Relaxed structures: Pm-3m PrCd(110) on Fm-3m KF(100)

2 cells of PrCd(110) on 3 of KF(100), with [001] along [011]; the film is strained by +2.8% and −3.1% in the plane and +0.8% along its normal. The learned potential PET-MAD placed the film on the substrate, for up to three pairs of terminations. DFT then relaxed up to 6 Å on each side of the interface, with the rest of the substrate held and the rest of the film rigid, and the same atoms of each slab alone.

The interface (10 Cd, 21 F, 21 K and 10 Pr atoms), relaxed in r2SCAN+rVV10:
62
Lattice="3.7311 0 0 0 11.1933 0 0 0 44.8" pbc="T T F"
K 0 0 7.166
F 1.865 1.864 7.188
K 0 3.731 7.166
F 1.865 5.595 7.188
K 0 7.462 7.166
F 1.865 9.326 7.188
F 0.004 0.005 9.8
K 1.875 1.873 9.812
F 0.004 3.737 9.8
K 1.875 5.604 9.812
F 0.004 7.468 9.8
K 1.875 9.335 9.812
K 0 0 12.456
F 1.866 1.866 12.456
K 0 3.731 12.456
F 1.866 5.597 12.456
K 0 7.462 12.456
F 1.866 9.328 12.456
F 0 0 15.094
K 1.866 1.866 15.094
F 0 3.731 15.094
K 1.866 5.597 15.094
F 0 7.462 15.094
K 1.866 9.328 15.094
K 0 0 17.733
F 1.866 1.866 17.733
K 0 3.731 17.733
F 1.866 5.597 17.733
K 0 7.462 17.733
F 1.866 9.328 17.733
K 1.859 9.326 20.241
F 3.726 0.071 20.347
F 3.726 7.387 20.346
K 1.861 1.858 20.481
K 1.861 5.6 20.483
F 3.727 3.729 20.603
F 1.859 9.32 22.637
K 3.724 7.655 23.055
K 3.724 10.986 23.057
K 3.728 3.723 23.425
F 1.858 5.832 23.648
F 1.858 1.614 23.652
Pr 1.858 1.077 26.12
Pr 1.858 6.369 26.116
Cd 3.723 9.319 26.466
Cd 3.723 3.725 26.747
Cd 3.723 0.932 28.913
Cd 3.723 6.501 28.911
Pr 1.857 9.314 29.17
Pr 1.857 3.718 29.323
Pr 1.858 0.923 31.882
Cd 3.723 3.721 31.882
Pr 1.858 6.52 31.882
Cd 3.723 9.318 31.882
Pr 1.851 3.721 34.632
Pr 1.851 9.317 34.632
Cd 3.729 0.93 34.819
Cd 3.729 6.527 34.819
Cd 3.726 3.728 37.378
Cd 3.726 9.325 37.378
Pr 1.856 0.926 37.535
Pr 1.856 6.523 37.535

The strained slab of Pm-3m PrCd(110) alone (10 Cd and 10 Pr atoms), relaxed in r2SCAN+rVV10:
20
Lattice="3.7311 0 0 0 11.1933 0 0 0 25.6" pbc="T T F"
Cd 3.72 3.706 7.305
Cd 3.72 9.302 7.305
Pr 1.854 0.907 7.463
Pr 1.854 6.504 7.463
Pr 1.854 3.706 10.005
Pr 1.854 9.303 10.005
Cd 3.72 0.908 10.096
Cd 3.72 6.505 10.096
Pr 1.854 0.905 12.795
Cd 3.72 3.703 12.795
Pr 1.854 6.501 12.795
Cd 3.72 9.3 12.795
Pr 1.848 3.702 15.545
Pr 1.848 9.299 15.545
Cd 3.726 0.912 15.732
Cd 3.726 6.508 15.732
Cd 3.723 3.71 18.291
Cd 3.723 9.306 18.291
Pr 1.852 0.907 18.448
Pr 1.852 6.504 18.448
